Relaxed structures: P-3m1 SnSe2(0001) on R-3 CrCl3(0001)

7 cells of SnSe2(0001) on 3 of CrCl3(0001), with [41-50] along [10-10]; the film is strained by +1.6% and +1.6% in the plane and −1.3% along its normal. The learned potential PET-MAD placed the film on the substrate, for up to three pairs of terminations. DFT then relaxed up to 6 Å on each side of the interface, with the rest of the substrate held and the rest of the film rigid, and the same atoms of each slab alone.

The interface (72 Cl, 24 Cr, 56 Se and 28 Sn atoms), relaxed in r2SCAN+rVV10:
180
Lattice="8.9273 5.1542 0 -8.9273 5.1542 0 0 0 60.48" pbc="T T F"
Cl -1.045 1.619 7.854
Cl -3.855 3.439 7.854
Cl 2.096 3.439 7.854
Cl -7.002 5.25 7.854
Cl -1.051 5.25 7.854
Cl 4.901 5.25 7.854
Cl -4.021 6.773 7.854
Cl 1.93 6.773 7.854
Cl -0.88 8.593 7.854
Cr 0 0 9.188
Cr -2.976 1.718 9.183
Cr 2.976 1.718 9.183
Cr -2.976 5.154 9.188
Cr 2.976 5.154 9.188
Cr 0 6.872 9.183
Cl 1.051 1.622 10.517
Cl -2.096 3.433 10.517
Cl 3.855 3.433 10.517
Cl -4.906 5.253 10.517
Cl 1.045 5.253 10.517
Cl 6.997 5.253 10.517
Cl -1.925 6.776 10.517
Cl 4.026 6.777 10.517
Cl 0.88 8.587 10.517
Cl -0.88 1.721 13.588
Cl -4.026 3.532 13.588
Cl 1.925 3.532 13.588
Cl -6.997 5.055 13.588
Cl -1.045 5.055 13.588
Cl 4.906 5.055 13.588
Cl -3.855 6.875 13.588
Cl 2.096 6.875 13.588
Cl -1.051 8.686 13.588
Cr 0 0 14.917
Cr -5.952 3.436 14.922
Cr 0 3.436 14.922
Cr 5.951 3.436 14.922
Cr -2.976 5.154 14.917
Cr 2.976 5.154 14.917
Cl 0.88 1.715 16.251
Cl -1.93 3.535 16.251
Cl 4.021 3.535 16.251
Cl -4.901 5.059 16.251
Cl 1.051 5.059 16.251
Cl 7.002 5.058 16.251
Cl -2.096 6.869 16.251
Cl 3.855 6.869 16.251
Cl 1.045 8.689 16.251
Cl -1.051 1.814 19.323
Cl -4.021 3.337 19.323
Cl 1.93 3.337 19.323
Cl -6.831 5.157 19.323
Cl -0.88 5.157 19.323
Cl 5.072 5.157 19.323
Cl -4.026 6.968 19.323
Cl 1.925 6.968 19.323
Cl -1.045 8.492 19.323
Cr -2.976 1.718 20.656
Cr 2.976 1.718 20.656
Cr -5.952 3.436 20.652
Cr 0 3.436 20.652
Cr 5.952 3.436 20.652
Cr 0 6.872 20.656
Cl 1.045 1.817 21.985
Cl -1.925 3.34 21.985
Cl 4.026 3.34 21.985
Cl -5.072 5.151 21.985
Cl 0.88 5.151 21.985
Cl 6.831 5.151 21.985
Cl -1.93 6.971 21.985
Cl 4.021 6.971 21.985
Cl 1.051 8.495 21.985
Cl -1.056 1.63 25.084
Cl -3.85 3.436 25.083
Cl 2.097 3.433 25.08
Cl 4.896 5.247 25.09
Cl -7.006 5.26 25.07
Cl -1.047 5.255 25.076
Cl -4.016 6.769 25.075
Cl 1.927 6.764 25.078
Cl -0.88 8.604 25.073
Cr -0.002 0.012 26.408
Cr 2.968 5.147 26.419
Cr -2.969 5.152 26.412
Cr -5.946 6.869 26.407
Cr -0.003 6.88 26.404
Cr 5.946 6.871 26.421
Cl -4.896 5.239 27.727
Cl -1.927 6.783 27.744
Cl 4.014 6.76 27.748
Cl 0.88 8.604 27.721
Cl 1.068 1.611 27.755
Cl -2.115 3.432 27.768
Cl 3.849 3.427 27.758
Cl 1.042 5.276 27.759
Cl 7.007 5.264 27.761
Se -0.307 1.438 31.174
Se 6.074 3.629 31.159
Se 2.241 4.38 31.175
Se -1.579 5.107 31.172
Se -5.426 5.853 31.176
Se 4.791 7.335 31.188
Se 0.974 8.052 31.178
Sn 1.822 2.171 32.73
Sn -2.012 2.903 32.729
Sn -5.84 3.646 32.744
Sn 4.374 5.107 32.718
Sn 0.544 5.853 32.728
Sn -3.288 6.581 32.718
Sn -0.731 9.532 32.72
Se 3.954 2.905 34.279
Se 0.117 3.642 34.275
Se -3.708 4.379 34.282
Se -7.544 5.122 34.285
Se 6.496 5.841 34.277
Se 2.678 6.577 34.277
Se -1.168 7.323 34.271
Se -0.308 1.426 37.292
Se 6.069 3.635 37.292
Se 2.243 4.371 37.292
Se -1.583 5.107 37.292
Se -5.409 5.844 37.292
Se 4.793 7.316 37.292
Se 0.967 8.053 37.292
Sn 1.818 2.162 38.846
Sn -2.009 2.898 38.846
Sn -5.834 3.635 38.846
Sn 4.368 5.107 38.846
Sn 0.542 5.844 38.846
Sn -3.284 6.58 38.846
Sn -0.733 9.525 38.846
Se 3.943 2.898 40.4
Se 0.117 3.635 40.4
Se -3.709 4.371 40.4
Se -7.535 5.107 40.4
Se 6.494 5.844 40.4
Se 2.668 6.58 40.4
Se -1.158 7.316 40.4
Se -0.308 1.426 43.428
Se 6.069 3.635 43.428
Se 2.243 4.371 43.428
Se -1.583 5.107 43.428
Se -5.409 5.844 43.428
Se 4.793 7.316 43.428
Se 0.967 8.053 43.428
Sn 1.818 2.162 44.983
Sn -2.009 2.898 44.983
Sn -5.834 3.635 44.983
Sn 4.368 5.107 44.983
Sn 0.542 5.844 44.983
Sn -3.284 6.58 44.983
Sn -0.733 9.525 44.983
Se 3.943 2.898 46.537
Se 0.117 3.635 46.537
Se -3.709 4.371 46.537
Se -7.535 5.107 46.537
Se 6.494 5.844 46.537
Se 2.668 6.58 46.537
Se -1.158 7.316 46.537
Se -0.307 1.428 49.531
Se 6.07 3.637 49.531
Se 2.244 4.374 49.531
Se -1.582 5.11 49.531
Se -5.408 5.846 49.531
Se 4.795 7.319 49.531
Se 0.969 8.055 49.531
Sn 1.818 2.167 51.085
Sn -2.008 2.903 51.085
Sn -5.834 3.64 51.085
Sn 4.369 5.112 51.085
Sn 0.543 5.849 51.085
Sn -3.283 6.585 51.085
Sn -0.733 9.53 51.085
Se 3.944 2.902 52.631
Se 0.118 3.639 52.631
Se -3.708 4.375 52.631
Se -7.534 5.111 52.631
Se 6.495 5.848 52.631
Se 2.669 6.584 52.631
Se -1.157 7.32 52.631

The strained slab of P-3m1 SnSe2(0001) alone (56 Se and 28 Sn atoms), relaxed in r2SCAN+rVV10:
84
Lattice="8.9273 5.1542 0 -8.9273 5.1542 0 0 0 34.56" pbc="T T F"
Se -0.306 1.43 6.564
Se 6.071 3.639 6.564
Se 2.245 4.375 6.564
Se -1.581 5.112 6.564
Se -5.407 5.848 6.564
Se 4.796 7.32 6.564
Se 0.97 8.057 6.564
Sn 1.821 2.167 8.11
Sn -2.005 2.904 8.11
Sn -5.831 3.64 8.11
Sn 4.371 5.112 8.11
Sn 0.545 5.849 8.11
Sn -3.281 6.585 8.11
Sn -0.73 9.53 8.11
Se 3.945 2.902 9.664
Se 0.119 3.638 9.664
Se -3.707 4.374 9.664
Se -7.533 5.111 9.664
Se 6.495 5.847 9.664
Se 2.669 6.583 9.664
Se -1.157 7.32 9.664
Se -0.309 1.429 12.657
Se 6.067 3.638 12.657
Se 2.241 4.374 12.657
Se -1.585 5.111 12.657
Se -5.411 5.847 12.657
Se 4.792 7.319 12.657
Se 0.966 8.056 12.657
Sn 1.816 2.165 14.211
Sn -2.01 2.902 14.211
Sn -5.836 3.638 14.211
Sn 4.367 5.111 14.211
Sn 0.541 5.847 14.211
Sn -3.285 6.583 14.211
Sn -0.735 9.528 14.211
Se 3.942 2.902 15.765
Se 0.116 3.638 15.765
Se -3.71 4.374 15.765
Se -7.536 5.111 15.765
Se 6.492 5.847 15.765
Se 2.666 6.583 15.765
Se -1.16 7.319 15.765
Se -0.309 1.429 18.793
Se 6.067 3.638 18.793
Se 2.241 4.374 18.793
Se -1.585 5.111 18.793
Se -5.411 5.847 18.793
Se 4.792 7.319 18.793
Se 0.966 8.056 18.793
Sn 1.816 2.165 20.348
Sn -2.01 2.902 20.348
Sn -5.836 3.638 20.348
Sn 4.367 5.111 20.348
Sn 0.541 5.847 20.348
Sn -3.285 6.583 20.348
Sn -0.735 9.528 20.348
Se 3.942 2.902 21.902
Se 0.116 3.638 21.902
Se -3.71 4.374 21.902
Se -7.536 5.111 21.902
Se 6.492 5.847 21.902
Se 2.666 6.583 21.902
Se -1.16 7.319 21.902
Se -0.308 1.432 24.896
Se 6.069 3.641 24.896
Se 2.243 4.377 24.896
Se -1.583 5.113 24.896
Se -5.409 5.849 24.896
Se 4.793 7.322 24.896
Se 0.967 8.058 24.896
Sn 1.816 2.17 26.45
Sn -2.009 2.907 26.45
Sn -5.835 3.643 26.45
Sn 4.367 5.115 26.45
Sn 0.541 5.852 26.45
Sn -3.285 6.588 26.45
Sn -0.734 9.533 26.45
Se 3.943 2.906 27.996
Se 0.117 3.642 27.996
Se -3.709 4.378 27.996
Se -7.535 5.115 27.996
Se 6.493 5.851 27.996
Se 2.667 6.587 27.996
Se -1.159 7.324 27.996
